Relaxed structures: Fm-3m Ag(100) on P42/mnm CrO2(100)

3 cells of Ag(100) on 2 of CrO2(100), with [011] along [001]; the film is strained by +1.8% and +0.9% in the plane and −1.9% along its normal. The learned potential PET-MAD placed the film on the substrate, for up to three pairs of terminations. DFT then relaxed up to 6 Å on each side of the interface, with the rest of the substrate held and the rest of the film rigid, and the same atoms of each slab alone.

The interface (Ag18Cr12O24), relaxed in r2SCAN+rVV10:
54
Lattice="2.9141 0 0 0 8.8125 0 0 0 38.4" pbc="T T F"
O 0 1.333 6.861
O 0 5.74 6.861
Cr 1.457 2.203 7.731
Cr 1.457 6.609 7.731
O 0 3.073 8.6
O 0 7.479 8.6
O 1.457 0.87 9.064
O 1.457 5.276 9.064
Cr 0 0 9.934
Cr 0 4.406 9.934
O 1.457 3.537 10.804
O 1.457 7.943 10.804
O 0 1.333 11.267
O 0 5.74 11.267
Cr 1.457 2.203 12.137
Cr 1.457 6.609 12.137
O 0 3.073 13.007
O 0 7.479 13.007
O 1.457 0.87 13.47
O 1.457 5.276 13.47
Cr 0 4.394 14.325
Cr 0 8.807 14.314
O 1.457 3.525 15.2
O 1.456 7.944 15.181
O 2.914 1.302 15.71
O 0 5.739 15.686
Cr 1.458 2.185 16.518
Cr 1.458 6.629 16.492
O 0 3.089 17.412
O 0.001 7.515 17.407
O 1.46 5.371 17.922
O 1.458 0.929 18.009
Cr 0 4.356 18.614
Cr 0.002 8.73 18.68
O 1.454 3.784 19.667
O 1.46 8.091 19.814
Ag 1.462 6.457 21.446
Ag 1.46 0.653 21.614
Ag 1.466 3.482 21.777
Ag 0.008 5.076 23.547
Ag 0.005 7.904 23.529
Ag 0.007 2.001 23.63
Ag 1.465 3.536 25.544
Ag 1.464 0.55 25.579
Ag 1.464 6.462 25.574
Ag 0.007 2.042 27.573
Ag 0.007 4.979 27.573
Ag 0.007 7.917 27.573
Ag 1.461 0.571 29.585
Ag 1.461 3.509 29.585
Ag 1.461 6.446 29.585
Ag 0.003 2.042 31.551
Ag 0.003 4.979 31.551
Ag 0.003 7.917 31.551

The strained slab of Fm-3m Ag(100) alone (Ag18), relaxed in r2SCAN+rVV10:
18
Lattice="2.9141 0 0 0 8.8125 0 0 0 23.04" pbc="T T F"
Ag 1.467 0.457 6.532
Ag 1.467 3.395 6.532
Ag 1.467 6.332 6.532
Ag 0.011 1.925 8.486
Ag 0.011 4.863 8.486
Ag 0.011 7.8 8.486
Ag 1.468 0.456 10.492
Ag 1.468 3.394 10.492
Ag 1.468 6.331 10.492
Ag 0.012 1.925 12.522
Ag 0.012 4.862 12.522
Ag 0.012 7.8 12.522
Ag 1.466 0.455 14.534
Ag 1.466 3.392 14.534
Ag 1.466 6.33 14.534
Ag 0.008 1.925 16.5
Ag 0.008 4.863 16.5
Ag 0.008 7.8 16.5
